Relaxed structures: P63/mmc WSe2(0001) on P-3m1 La2O3(0001)

4 cells of WSe2(0001) on 3 of La2O3(0001), with [2-1-10] along [1-100]; the film is strained by +3.0% and +3.0% in the plane and −1.1% along its normal. The learned potential PET-MAD placed the film on the substrate, for up to three pairs of terminations. DFT then relaxed up to 6 Å on each side of the interface, with the rest of the substrate held and the rest of the film rigid, and the same atoms of each slab alone.

The interface (18 La, 27 O, 32 Se and 16 W atoms), relaxed in r2SCAN+rVV10:
93
Lattice="0 6.7967 0 -5.8861 -3.3984 0 0 0 56" pbc="T T F"
O -3.925 2.262 6.906
O -0.001 2.262 6.906
O -1.963 5.66 6.906
La -1.965 1.127 7.534
La -3.927 4.525 7.534
La -0.003 4.525 7.534
O -5.883 -3.392 9.069
O -3.922 0.007 9.069
O -1.959 3.405 9.069
La -1.965 -1.135 10.564
La -3.927 2.263 10.564
La -0.003 2.263 10.564
O -3.922 -2.265 11.237
O -5.884 1.134 11.237
O -1.96 1.134 11.237
O -1.962 -1.133 13.003
O -3.924 2.266 13.003
O 0 2.266 13.003
La -3.924 -2.266 13.661
La -1.962 1.133 13.661
La 0 4.531 13.661
O -3.924 0 15.151
O 0 0 15.151
O -1.962 3.398 15.151
La -1.962 -1.133 16.642
La -3.924 2.266 16.642
La 0 2.266 16.642
O -3.924 -2.266 17.3
O -1.962 1.133 17.3
O 0 4.531 17.3
O -3.959 2.243 19.088
O -0.003 2.308 19.088
O -1.924 5.646 19.088
La -3.924 -2.266 19.731
La -1.962 1.133 19.732
La 0 4.531 19.774
O -5.878 -3.227 21.227
O -3.783 -0.092 21.227
O -2.115 3.323 21.226
La -5.882 -1.195 22.721
La -2.019 -1.102 22.721
La -3.871 2.302 22.723
O -0.001 4.532 22.999
O -3.924 -2.264 23.445
O -1.963 1.135 23.413
Se -2.935 -0.541 26.231
Se -5.883 1.156 26.239
Se -0.003 1.158 26.232
Se -2.939 2.847 26.231
W -4.899 -0.547 27.862
W -1.959 1.155 27.865
W -4.901 2.859 27.862
W -1.963 4.552 27.862
Se -5.882 -2.241 29.492
Se -2.94 -0.546 29.493
Se -5.883 1.156 29.49
Se -2.942 2.855 29.492
Se -4.903 -0.541 32.726
Se -1.96 1.158 32.726
Se -4.903 2.857 32.726
Se -1.96 4.556 32.726
W -5.883 -2.241 34.36
W -2.94 -0.542 34.36
W -5.883 1.157 34.36
W -2.94 2.856 34.36
Se -4.904 -0.542 35.995
Se -1.961 1.157 35.995
Se -4.904 2.857 35.995
Se -1.961 4.556 35.995
Se -5.883 -2.243 39.199
Se -2.94 -0.543 39.199
Se -5.883 1.156 39.199
Se -2.94 2.855 39.199
W -4.903 -0.543 40.832
W -1.96 1.156 40.832
W -4.903 2.856 40.832
W -1.96 4.555 40.832
Se -5.883 -2.243 42.466
Se -2.94 -0.544 42.466
Se -5.883 1.155 42.466
Se -2.94 2.855 42.466
Se -4.9 -0.536 45.799
Se -1.957 1.164 45.799
Se -4.9 2.863 45.799
Se -1.957 4.562 45.799
W -5.882 -2.236 47.428
W -2.938 -0.537 47.428
W -5.882 1.162 47.428
W -2.938 2.861 47.428
Se -4.9 -0.537 49.061
Se -1.957 1.162 49.061
Se -4.9 2.861 49.061
Se -1.957 4.56 49.061

The strained slab of P63/mmc WSe2(0001) alone (32 Se and 16 W atoms), relaxed in r2SCAN+rVV10:
48
Lattice="0 6.7967 0 -5.8861 -3.3984 0 0 0 36" pbc="T T F"
Se -5.875 -2.203 6.565
Se -2.932 -0.504 6.564
Se -5.875 1.196 6.565
Se -2.932 2.895 6.564
W -4.894 -0.504 8.195
W -1.951 1.196 8.195
W -4.894 2.895 8.195
W -1.951 4.594 8.195
Se -5.875 -2.203 9.827
Se -2.932 -0.504 9.827
Se -5.875 1.196 9.827
Se -2.932 2.895 9.827
Se -4.912 -0.506 13.132
Se -1.969 1.194 13.132
Se -4.912 2.893 13.132
Se -1.969 4.592 13.132
W -2.949 -0.506 14.766
W -0.005 1.193 14.766
W -2.949 2.892 14.766
W -0.005 4.592 14.766
Se -4.912 -0.506 16.401
Se -1.969 1.193 16.401
Se -4.912 2.892 16.401
Se -1.969 4.592 16.401
Se -2.949 -0.508 19.605
Se -0.006 1.192 19.605
Se -2.949 2.891 19.605
Se -0.006 4.59 19.605
W -4.912 -0.507 21.238
W -1.969 1.192 21.238
W -4.912 2.891 21.238
W -1.969 4.59 21.238
Se -2.949 -0.508 22.872
Se -0.005 1.191 22.872
Se -2.949 2.89 22.872
Se -0.005 4.59 22.872
Se -4.909 -0.5 26.205
Se -1.966 1.2 26.205
Se -4.909 2.899 26.205
Se -1.966 4.598 26.205
W -2.947 -0.501 27.834
W -0.004 1.198 27.834
W -2.947 2.897 27.834
W -0.004 4.596 27.834
Se -4.908 -0.501 29.467
Se -1.965 1.198 29.467
Se -4.908 2.897 29.467
Se -1.965 4.596 29.467
